Relaxed structures from a DFT study of SiHCl2 adsorbed on Mo(110)

They can include metastable forms and reference structures, such as a clean host or a free molecule. Learned potentials proposed many of the starting structures, and made any amorphous part.

A slab (Cl2HMo64Si), relaxed in rev-vdW-DF2 with the first 32 atoms held:
68
Lattice="10.9074 0 0 -3.6358 10.2836 0 0 0 25" pbc="T T F"
Mo 0 0 6
Mo 2.727 0 6
Mo 5.454 0 6
Mo 8.181 0 6
Mo -0.909 2.571 6
Mo 1.818 2.571 6
Mo 4.545 2.571 6
Mo 7.272 2.571 6
Mo -1.818 5.142 6
Mo 0.909 5.142 6
Mo 3.636 5.142 6
Mo 6.363 5.142 6
Mo -2.727 7.713 6
Mo 0 7.713 6
Mo 2.727 7.713 6
Mo 5.454 7.713 6
Mo 0.909 1.285 8.226
Mo 3.636 1.285 8.226
Mo 6.363 1.285 8.226
Mo 9.089 1.285 8.226
Mo 0 3.856 8.226
Mo 2.727 3.856 8.226
Mo 5.454 3.856 8.226
Mo 8.181 3.856 8.226
Mo -0.909 6.427 8.226
Mo 1.818 6.427 8.226
Mo 4.545 6.427 8.226
Mo 7.272 6.427 8.226
Mo -1.818 8.998 8.226
Mo 0.909 8.998 8.226
Mo 3.636 8.998 8.226
Mo 6.363 8.998 8.226
Mo 6.39 5.164 10.431
Mo 5.443 0.011 10.471
Mo 8.174 0.001 10.464
Mo 10.905 0 10.469
Mo -0.91 2.572 10.46
Mo 1.82 2.555 10.463
Mo 4.529 2.571 10.463
Mo 7.269 2.574 10.467
Mo -1.813 5.14 10.459
Mo 0.915 5.137 10.463
Mo 3.654 5.147 10.463
Mo -2.721 7.722 10.469
Mo 0.003 7.713 10.462
Mo 2.727 7.712 10.459
Mo 5.45 7.715 10.469
Mo -0.914 10.273 10.459
Mo 0.896 1.275 12.586
Mo 6.385 1.284 12.617
Mo 9.08 1.282 12.6
Mo -0.033 3.859 12.615
Mo 2.654 3.89 12.645
Mo 5.505 3.852 12.601
Mo 8.204 3.852 12.619
Mo -0.909 6.427 12.597
Mo 1.807 6.447 12.608
Mo 4.538 6.435 12.608
Mo 7.271 6.42 12.59
Mo -1.831 8.985 12.599
Mo 0.915 8.972 12.592
Mo 3.633 9 12.606
Mo 6.359 8.992 12.606
Mo 3.634 1.26 12.663
H 2.575 3.792 14.502
Si 4.221 3.517 14.663
Cl 3.904 1.343 15.207
Cl 4.357 4.355 16.565

A slab (Cl2HMo64Si), relaxed in rev-vdW-DF2 with the first 32 atoms held:
68
Lattice="10.9074 0 0 -3.6358 10.2836 0 0 0 25" pbc="T T F"
Mo 0 0 6
Mo 2.727 0 6
Mo 5.454 0 6
Mo 8.181 0 6
Mo -0.909 2.571 6
Mo 1.818 2.571 6
Mo 4.545 2.571 6
Mo 7.272 2.571 6
Mo -1.818 5.142 6
Mo 0.909 5.142 6
Mo 3.636 5.142 6
Mo 6.363 5.142 6
Mo -2.727 7.713 6
Mo 0 7.713 6
Mo 2.727 7.713 6
Mo 5.454 7.713 6
Mo 0.909 1.285 8.226
Mo 3.636 1.285 8.226
Mo 6.363 1.285 8.226
Mo 9.089 1.285 8.226
Mo 0 3.856 8.226
Mo 2.727 3.856 8.226
Mo 5.454 3.856 8.226
Mo 8.181 3.856 8.226
Mo -0.909 6.427 8.226
Mo 1.818 6.427 8.226
Mo 4.545 6.427 8.226
Mo 7.272 6.427 8.226
Mo -1.818 8.998 8.226
Mo 0.909 8.998 8.226
Mo 3.636 8.998 8.226
Mo 6.363 8.998 8.226
Mo 8.187 0.009 10.43
Mo -0.894 2.592 10.429
Mo 6.364 5.164 10.437
Mo 2.714 7.694 10.437
Mo -0.921 10.277 10.436
Mo 0.006 0.002 10.47
Mo 5.452 0.003 10.479
Mo 1.827 2.563 10.47
Mo 4.559 2.563 10.486
Mo 7.262 2.579 10.487
Mo 0.917 5.143 10.464
Mo 3.647 5.133 10.472
Mo 9.085 5.144 10.467
Mo -0.008 7.716 10.468
Mo 5.446 7.718 10.468
Mo 8.171 7.721 10.469
Mo 0.948 1.275 12.606
Mo 3.63 1.295 12.635
Mo 9.115 1.327 12.607
Mo -0.006 3.851 12.602
Mo 2.649 3.909 12.609
Mo 5.437 3.873 12.647
Mo 8.175 3.878 12.591
Mo -0.913 6.423 12.597
Mo 1.808 6.421 12.597
Mo 4.569 6.371 12.605
Mo 7.254 6.448 12.608
Mo -1.823 9.008 12.613
Mo 0.865 8.99 12.589
Mo 3.596 8.951 12.633
Mo 6.452 1.248 12.699
Mo 6.384 9.01 12.655
Cl 5.061 2.204 14.55
H 3.572 8.862 14.462
Si 4.617 10.232 14.462
Cl 8.288 0.041 16.533
